Relaxed structures from a DFT study of the asymmetric 80° grain boundary (5 1 2)/(1 -1 -10) in Os2Al3-type Ru2Al3

They can include metastable forms and reference structures, such as a clean host or a free molecule. Learned potentials proposed many of the starting structures, and made any amorphous part.

A form of the boundary (162 Al and 108 Ru atoms), relaxed in r2SCAN:
270
Lattice="8.6729 0 -0.0092 -0.061 13.0142 0.0058 2.4892 -3.4632 33.1577" pbc="T T T"
Al 1.45 9.304 0.059
Ru 4.77 2.105 0.186
Al 7.829 7.768 0.293
Ru 2.256 0.43 0.421
Al 5.53 6.233 0.533
Al 8.487 11.846 0.669
Ru 3.135 4.633 0.781
Al 6.189 10.308 0.894
Ru 0.625 2.965 1.036
Al 3.893 8.764 1.122
Al 6.909 1.361 1.267
Ru 1.498 7.16 1.368
Al 4.546 12.831 1.486
Ru 7.661 5.491 1.65
Al 2.253 11.296 1.708
Al 5.268 3.888 1.874
Ru 8.52 9.689 1.957
Al 2.95 2.364 2.11
Ru 6.031 8.016 2.234
Al 0.658 0.837 2.339
Al 3.649 6.416 2.444
Ru 6.885 12.243 2.585
Al 1.332 4.884 2.715
Ru 4.388 10.542 2.824
Al 7.702 3.343 2.922
Al 2 8.95 3.032
Ru 5.31 1.742 3.191
Al 8.38 7.412 3.313
Ru 2.8 0.086 3.389
Al 6.06 5.863 3.533
Al 0.353 11.496 3.607
Ru 3.684 4.274 3.797
Al 6.697 9.962 3.89
Ru 1.133 2.625 4.072
Al 4.423 8.365 4.124
Al 7.445 1.056 4.291
Ru 2.09 6.813 4.353
Al 5.08 12.482 4.462
Al 2.748 10.956 4.646
Ru 8.171 5.098 4.678
Al 5.812 3.495 4.859
Ru 0.422 9.383 4.943
Al 3.508 2.019 5.097
Al 1.153 0.469 5.292
Ru 6.56 7.58 5.316
Al 4.211 6.027 5.479
Ru 7.526 11.921 5.604
Al 1.865 4.516 5.735
Ru 4.798 10.136 5.871
Al 8.196 3.035 6.096
Al 9.029 6.934 6.117
Al 2.546 8.71 6.074
Ru 3.269 -0.24 6.327
Ru 5.954 1.445 6.318
Al 6.535 5.29 6.577
Al 7.167 9.64 6.566
Al 1.114 11.207 6.735
Ru 4.266 3.898 6.891
Ru 1.734 2.247 7.066
Al 5.571 12.131 7.059
Al 4.949 7.922 7.206
Ru 2.602 6.532 7.324
Al 8.143 0.78 7.385
Ru 0.547 8.868 7.793
Ru 8.611 4.883 7.887
Al 3.971 1.474 7.964
Al 7.376 7.279 8.089
Al 3.38 11.473 8.325
Al 6.323 3.023 8.427
Al 7.787 11.485 8.375
Al 2.276 4.432 8.485
Ru 3.248 9.022 8.512
Al 4.687 5.519 8.671
Ru 1.305 -0.127 9.085
Ru 5.623 -0.095 9.315
Al 0.773 2.406 9.288
Al 1.281 7.007 9.324
Al 5.453 10.237 9.536
Ru 5.554 7.594 9.642
Al 1.264 10.357 9.599
Ru 3.431 2.876 9.903
Al 7.312 5.728 10.125
Al 7.736 0.698 10.556
Ru 7.639 3.401 10.62
Ru 3.183 5.872 10.626
Al 7.68 8.625 10.583
Al 3.421 0.522 10.658
Ru 3.361 11.094 10.707
Ru 7.699 11.136 10.688
Al 3.414 8.515 10.89
Al 1.38 4.137 11.231
Al 5.258 4.071 11.169
Ru 1.236 1.627 11.705
Al 1.248 -1.004 11.806
Al 5.567 -1.01 11.842
Ru 5.558 1.656 11.808
Ru 1.165 9.364 11.851
Ru 5.552 9.412 11.909
Al 5.373 6.841 11.982
Al 1.24 6.856 12
Al 3.378 2.36 12.712
Al 7.738 2.333 12.87
Al 7.674 5.036 12.892
Ru 7.67 7.538 12.909
Ru 3.38 -0.142 13.094
Ru 7.741 -0.146 13.054
Al 3.353 5.197 13.078
Al 3.351 10.225 13.103
Al 7.69 10.169 13.083
Ru 3.324 7.657 13.165
Al 1.217 0.59 14.075
Al 5.562 0.602 14.079
Al 1.229 3.317 14.122
Al 5.524 3.306 14.095
Ru 1.162 5.812 14.218
Ru 5.535 5.818 14.209
Al 1.119 8.411 14.284
Al 5.55 8.415 14.291
Ru 1.167 11.063 14.296
Ru 5.506 11.085 14.318
Ru 3.371 3.98 15.247
Ru 7.706 3.954 15.2
Al 7.736 -1.245 15.327
Al 3.39 -1.241 15.358
Al 7.722 1.439 15.383
Al 3.383 1.458 15.359
Al 7.684 6.592 15.42
Al 3.352 6.578 15.508
Ru 7.679 9.231 15.519
Ru 3.338 9.252 15.541
Ru 1.22 2.151 16.406
Ru 5.543 2.152 16.405
Al 5.565 -0.379 16.585
Al 9.891 -0.379 16.585
Al 5.533 4.783 16.581
Al 9.869 4.783 16.572
Al 5.501 9.945 16.577
Al 9.848 9.945 16.568
Ru 5.523 7.414 16.757
Ru 9.846 7.414 16.756
Ru 3.387 0.335 17.643
Ru 7.728 0.314 17.621
Al 3.382 2.974 17.742
Al 7.714 2.988 17.654
Al 3.344 8.126 17.779
Al 7.683 8.108 17.802
Al 3.33 10.811 17.835
Al 7.676 10.807 17.804
Ru 7.695 5.586 17.915
Ru 3.36 5.612 17.962
Ru 5.56 -1.52 18.844
Ru 9.899 -1.497 18.866
Al 5.516 1.151 18.871
Al 9.947 1.155 18.878
Ru 9.904 3.753 18.944
Ru 5.531 3.747 18.952
Al 9.837 6.249 19.039
Al 5.542 6.26 19.066
Al 5.504 8.963 19.082
Al 9.849 8.976 19.087
Ru 7.742 1.909 19.997
Al 7.715 -0.66 20.058
Al 3.376 -0.603 20.079
Al 7.713 4.369 20.084
Ru 3.325 9.711 20.108
Ru 7.686 9.707 20.068
Ru 3.396 2.027 20.252
Al 3.392 4.529 20.27
Al 3.328 7.233 20.292
Al 7.688 7.205 20.45
Al 5.693 2.724 21.18
Al 9.826 2.71 21.162
Ru 5.514 0.154 21.253
Ru 9.901 0.202 21.311
Al 5.499 10.575 21.32
Ru 5.508 7.91 21.354
Al 9.818 10.57 21.356
Ru 9.83 7.938 21.457
Al 9.686 5.428 21.931
Al 5.808 5.495 21.993
Al 7.652 1.05 22.272
Ru 3.368 -1.57 22.474
Ru 7.705 -1.528 22.455
Ru 7.883 3.694 22.536
Ru 3.427 6.165 22.542
Al 7.645 9.043 22.504
Al 3.386 0.941 22.579
Al 3.33 8.868 22.606
Al 3.754 3.837 23.037
Ru 7.635 6.689 23.259
Ru 5.512 1.972 23.519
Al 9.802 -0.791 23.563
Al 5.613 -0.671 23.626
Al 9.785 2.559 23.838
Ru 5.443 9.661 23.847
Al 10.293 7.16 23.874
Ru 9.761 9.693 24.077
Al 6.379 4.047 24.491
Ru 7.818 0.543 24.65
Al 8.791 5.133 24.677
Al 4.743 6.543 24.734
Al 3.279 -1.919 24.787
Al 7.686 -1.907 24.837
Al 3.69 2.286 25.073
Al 7.095 8.092 25.198
Ru 2.455 4.683 25.275
Ru 10.519 0.698 25.369
Ru 8.464 3.033 25.838
Al 2.923 8.785 25.777
Al 6.117 1.644 25.956
Al 5.495 -2.565 26.103
Ru 9.332 7.319 26.096
Ru 6.8 5.668 26.27
Al 9.952 -1.641 26.427
Al 3.899 -0.074 26.595
Al 4.531 4.275 26.584
Ru 5.112 8.121 26.844
Ru 7.797 9.806 26.834
Al 2.037 2.631 27.044
Al 8.52 0.856 27.087
Al 2.87 6.531 27.066
Ru 6.268 -0.57 27.291
Al 9.201 5.05 27.427
Ru 3.54 -2.356 27.557
Al 6.855 3.539 27.683
Ru 4.506 1.985 27.846
Al 9.913 9.097 27.87
Al 7.558 7.546 28.065
Ru 10.644 0.182 28.218
Al 5.254 6.071 28.303
Al 8.318 -1.391 28.515
Ru 2.895 4.468 28.484
Al 5.986 -2.917 28.699
Ru 8.976 2.752 28.809
Al 3.621 8.509 28.87
Al 6.643 1.201 29.038
Ru 9.933 6.94 29.09
Al 4.369 -0.396 29.272
Ru 7.382 5.291 29.365
Al 10.713 -1.93 29.555
Al 5.006 3.702 29.629
Al 2.686 2.153 29.849
Ru 8.266 9.48 29.773
Ru 5.756 7.823 29.971
Al 9.066 0.616 30.129
Al 3.364 6.223 30.24
Ru 6.678 -0.976 30.338
Al 9.734 4.682 30.447
Ru 4.181 -2.677 30.577
Al 7.417 3.15 30.718
Al 10.408 8.729 30.823
Ru 5.035 1.549 30.928
Al 8.116 7.201 31.052
Ru 2.546 -0.124 31.205
Al 5.798 5.678 31.288
Al 8.813 -1.731 31.454
Ru 3.405 4.075 31.512
Al 6.52 -3.266 31.676
Ru 9.568 2.406 31.794
Al 4.157 8.205 31.894
Al 7.173 0.802 32.04
Ru 10.441 6.601 32.125
Al 4.877 -0.743 32.268
Ru 7.931 4.932 32.381
Al 2.579 -2.28 32.492
Al 5.536 3.333 32.628
Ru 8.81 9.136 32.741
Al 3.237 1.798 32.869
Ru 6.296 7.46 32.976
Al 9.616 0.261 33.103

A form of the boundary (165 Al and 110 Ru atoms), relaxed in r2SCAN:
275
Lattice="8.6729 0 -0.0019 -0.061 13.0142 -0.0131 -1.6664 5.9106 33.5749" pbc="T T T"
Al 4.336 0 0
Ru 7.382 5.669 0.111
Al 1.98 11.477 0.241
Al 4.987 4.068 0.373
Ru 8.271 9.88 0.481
Al 2.692 2.526 0.61
Ru 5.75 8.201 0.72
Al 0.401 0.991 0.833
Al 3.364 6.601 0.978
Ru 6.625 12.412 1.062
Al 1.063 5.054 1.188
Ru 4.123 10.737 1.321
Al 7.418 3.521 1.427
Al 1.737 9.119 1.564
Ru 5.043 1.931 1.677
Al 8.102 7.59 1.783
Al 5.805 6.056 2.018
Ru 2.471 13.262 1.951
Al 0.088 11.675 2.172
Ru 3.388 4.449 2.297
Al 6.464 10.15 2.392
Ru 0.887 2.774 2.544
Al 4.161 8.597 2.632
Al 7.192 1.184 2.738
Ru 1.77 6.982 2.902
Al 4.83 12.682 3.014
Ru 7.947 5.309 3.083
Al 2.535 11.093 3.197
Al 5.505 3.72 3.375
Ru 0.15 9.509 3.486
Al 3.218 2.185 3.634
Ru 6.318 7.866 3.698
Al 0.845 13.651 3.842
Al 3.917 6.225 3.948
Ru 7.181 12.078 4.07
Al 1.595 4.676 4.235
Ru 4.67 10.398 4.309
Al 7.921 3.154 4.431
Al 2.249 8.766 4.588
Ru 5.644 1.614 4.661
Al -0.031 7.26 4.795
Al 6.396 5.72 4.927
Ru 2.967 12.862 4.943
Al 0.666 11.297 5.108
Al 7.044 9.737 5.343
Ru 3.943 4.142 5.408
Al 4.666 8.269 5.534
Ru 1.341 2.348 5.644
Al 7.742 13.928 5.84
Ru 2.405 6.617 5.904
Al 5.347 12.357 6.015
Ru -0.242 4.987 6.056
Al 3.074 10.732 6.198
Al 3.809 1.721 6.279
Al 6.067 3.519 6.615
Ru 6.792 7.558 6.743
Al 4.809 6.044 6.816
Ru 0.959 9.304 6.764
Ru 7.681 11.649 6.931
Al 1.363 12.963 6.983
Al 1.825 4.286 7.142
Ru 5.263 9.968 7.241
Al 0.453 7.039 7.436
Ru 6.039 14.304 7.611
Al 3.229 8.012 7.817
Al 8.199 2.712 8.026
Ru 3.521 12.977 8.183
Al 7.675 9.674 8.336
Ru 7.866 5.181 8.485
Al 3.663 2.636 8.644
Ru 3.478 5.302 8.58
Al 3.341 10.549 8.688
Al 7.768 13.043 8.774
Ru 1.034 11.339 9.281
Al 5.712 5.982 9.374
Ru 5.768 11.274 9.524
Ru 1.372 3.391 9.634
Al 1.316 5.874 9.649
Al 1.229 8.834 9.601
Al 5.545 8.775 9.581
Ru 5.717 3.494 9.73
Al 1.524 13.816 9.675
Al 5.412 13.781 9.87
Al 7.896 4.133 10.742
Al 3.503 6.921 10.693
Al 7.793 6.919 10.7
Ru 7.784 14.601 10.725
Al 3.53 4.208 10.81
Ru 7.768 9.443 10.808
Ru 3.414 9.466 10.799
Al 3.463 12.064 10.84
Al 7.785 11.918 11.048
Ru 3.44 14.697 10.983
Ru 1.302 7.565 11.788
Ru 5.637 7.611 11.808
Al 1.279 2.341 11.94
Al 5.719 2.403 11.979
Al 5.697 5.094 12.001
Al 1.253 10.235 12.003
Al 5.62 10.26 11.999
Al 1.336 5.052 12.133
Ru 1.284 12.846 12.071
Ru 5.622 12.886 12.165
Ru 3.506 5.751 13.06
Ru 7.832 5.776 13.077
Al 7.805 13.604 13.138
Al 3.461 8.367 13.175
Al 7.811 8.383 13.175
Al 3.435 13.537 13.212
Al 3.49 3.22 13.28
Al 7.847 3.295 13.324
Ru 3.451 11.039 13.277
Ru 7.793 11.067 13.362
Ru 1.331 3.939 14.337
Ru 5.671 3.94 14.294
Al 5.654 6.593 14.341
Al 1.32 6.604 14.354
Ru 1.296 9.216 14.44
Ru 5.636 9.215 14.436
Al 1.305 11.734 14.357
Al 5.6 11.721 14.386
Al 1.277 14.435 14.499
Al 5.618 14.422 14.486
Al 3.467 9.903 15.51
Al 7.8 9.894 15.541
Ru 3.442 15.121 15.531
Ru 7.785 15.13 15.525
Al 3.501 4.767 15.565
Al 7.823 4.777 15.591
Ru 3.479 7.399 15.626
Ru 7.812 7.399 15.638
Al 3.452 12.605 15.716
Al 7.787 12.603 15.672
Al 1.311 8.097 16.68
Al 5.641 8.098 16.684
Ru 1.282 13.3 16.742
Ru 5.62 13.303 16.745
Ru 1.318 5.588 16.836
Ru 5.656 5.591 16.838
Al 1.269 15.947 16.809
Al 5.608 15.958 16.759
Al 1.297 10.793 16.897
Al 5.628 10.794 16.9
Al -0.849 6.288 17.908
Al 3.487 6.286 17.865
Ru -0.874 11.492 17.943
Ru 3.496 3.77 18.049
Al -0.861 8.997 18.04
Ru 3.459 11.492 17.955
Al -0.884 14.114 17.99
Al 3.437 14.124 18.016
Ru -0.847 3.761 18.056
Al 3.471 8.988 18.071
Al 1.32 4.469 19.095
Al 5.662 4.456 19.081
Ru 1.302 9.676 19.144
Ru 5.642 9.675 19.141
Al 1.338 7.17 19.194
Al 5.633 7.157 19.224
Al 1.285 12.298 19.24
Al 5.618 12.287 19.227
Ru 5.607 14.952 19.243
Ru 1.267 14.951 19.286
Ru -0.855 7.824 20.219
Ru 3.487 7.852 20.303
Al -0.909 15.596 20.256
Al 3.448 15.671 20.3
Al -0.866 5.287 20.443
Al 3.503 5.354 20.369
Al -0.873 10.508 20.405
Al 3.477 10.524 20.405
Ru -0.894 13.115 20.503
Ru 3.432 13.14 20.521
Ru 1.316 6.004 21.415
Al 5.602 13.839 21.447
Ru 5.654 6.045 21.51
Al 1.318 8.631 21.581
Al 5.686 8.656 21.578
Al 1.241 13.797 21.579
Al 1.219 16.488 21.601
Al 5.66 16.55 21.64
Ru 1.302 11.28 21.772
Ru 5.636 11.326 21.792
Al -0.846 6.973 22.532
Ru 3.498 4.194 22.597
Al 3.475 6.827 22.74
Ru -0.83 9.448 22.772
Ru 3.525 9.425 22.782
Al 3.408 14.683 22.771
Al -0.957 14.758 22.839
Ru -0.845 4.29 22.855
Al -0.855 11.972 22.881
Al 3.436 11.97 22.888
Al 1.527 5.11 23.71
Al 5.414 5.075 23.905
Al 5.622 13.017 23.932
Ru 1.221 15.397 23.851
Ru 5.566 15.5 23.946
Al 1.393 10.116 24
Al 5.709 10.057 23.979
Ru 1.17 7.617 24.057
Al 1.226 12.909 24.206
Ru 5.904 7.552 24.299
Al -0.83 5.848 24.807
Al 3.597 8.342 24.892
Al 3.275 16.255 24.936
Ru 3.46 13.589 25
Ru -0.928 13.71 25.095
Al -0.737 9.217 25.244
Ru 3.417 5.914 25.397
Al -1.26 16.179 25.554
Al 3.709 10.879 25.763
Ru 0.899 4.587 25.969
Al 6.485 11.852 26.144
Ru 1.675 8.923 26.34
Al 5.114 14.605 26.439
Al 5.575 5.928 26.598
Ru -0.743 7.242 26.65
Ru 5.98 9.587 26.817
Ru 0.146 11.333 26.838
Al 2.129 12.847 26.765
Al 0.871 15.372 26.965
Al 3.129 17.17 27.302
Al 3.864 8.159 27.383
Ru 7.18 13.904 27.524
Al 1.591 6.534 27.566
Al -0.804 4.963 27.741
Ru 4.534 12.274 27.677
Ru 5.597 16.543 27.936
Al 2.273 10.622 28.046
Al -0.106 9.154 28.237
Ru 2.995 14.749 28.173
Al 6.273 7.594 28.472
Ru 3.971 6.029 28.638
Al 0.543 13.171 28.653
Al 6.969 11.631 28.786
Ru 1.294 17.277 28.919
Al 4.689 10.125 28.993
Al -0.983 15.737 29.149
Ru 2.268 8.493 29.272
Al 5.343 14.215 29.345
Ru -0.243 6.812 29.511
Al 3.021 12.666 29.633
Al 6.093 5.24 29.739
Ru 0.621 11.025 29.883
Al 3.72 16.706 29.947
Ru 6.788 9.382 30.095
Al 1.433 15.171 30.206
Al 4.403 7.798 30.383
Ru -1.009 13.582 30.497
Al 2.108 6.209 30.566
Ru 5.168 11.909 30.678
Al -0.254 17.707 30.843
Al 2.778 10.293 30.949
Ru 6.052 16.117 31.037
Al 0.474 8.741 31.189
Ru 3.551 14.442 31.284
Al 6.85 7.216 31.408
Ru 4.467 5.628 31.63
Al 1.133 12.835 31.563
Al -1.164 11.301 31.798
Ru 1.896 16.96 31.904
Al 5.201 9.771 32.017
Al -0.48 15.37 32.154
Ru 2.815 8.154 32.26
Al 5.875 13.837 32.393
Ru 0.313 6.479 32.519
Al 3.575 12.29 32.602
Al 6.537 17.9 32.748
Ru 1.188 10.69 32.86
Al 4.246 16.365 32.971
Ru -1.333 9.011 33.1
Al 1.951 14.823 33.208
Al 4.959 7.414 33.34
Ru -0.444 13.222 33.47
